Relaxed structures: P42/ncm AuBr(001) on I4/mmm Rb2HgO2(001)

1 cell of AuBr(001) on 1 of Rb2HgO2(001), with [010] along [010]; the film is strained by −2.3% and −2.3% in the plane and +2.7% along its normal. The learned potential PET-MAD placed the film on the substrate, for up to three pairs of terminations. DFT then relaxed up to 6 Å on each side of the interface, with the rest of the substrate held and the rest of the film rigid, and the same atoms of each slab alone.

The interface (6 Au, 6 Br, 3 Hg, 6 O and 6 Rb atoms), relaxed in r2SCAN+rVV10:
27
Lattice="4.0872 0 0 0 4.0872 0 0 0 51.84" pbc="T T F"
Rb 2.05 2.052 6.66
O 0.009 0.011 7.161
Hg 0.004 0.006 9.13
O 0 0 11.099
Rb 2.044 2.044 11.501
Rb 0 0 13.86
O 2.044 2.044 14.262
Hg 2.044 2.044 16.246
O 2.044 2.044 18.23
Rb 0 0 18.633
Rb 2.044 2.044 20.991
O 0.001 0 21.404
Hg 0.002 4.086 23.372
O 0.001 4.086 25.337
Rb 2.047 2.041 25.862
Br 0.013 4.081 28.19
Au 1.023 0.996 30.262
Au 3.098 3.071 30.262
Br 2.063 2.031 32.281
Br 0.023 4.073 34.679
Au 3.091 1.016 36.704
Au 1.046 3.06 36.71
Br 2.066 2.035 38.733
Br 0.023 4.083 41.095
Au 1.048 1.013 43.119
Au 3.087 3.052 43.12
Br 2.068 2.034 45.156

The strained slab of P42/ncm AuBr(001) alone (6 Au and 6 Br atoms), relaxed in r2SCAN+rVV10:
12
Lattice="4.0872 0 0 0 4.0872 0 0 0 30.24" pbc="T T F"
Br 0.028 4.073 6.674
Au 1.05 1.004 8.71
Au 3.097 3.051 8.711
Br 2.072 2.031 10.737
Br 0.03 4.069 13.089
Au 3.098 1.012 15.114
Au 1.052 3.056 15.12
Br 2.073 2.031 17.143
Br 0.03 4.08 19.505
Au 1.055 1.01 21.529
Au 3.094 3.048 21.53
Br 2.075 2.03 23.566
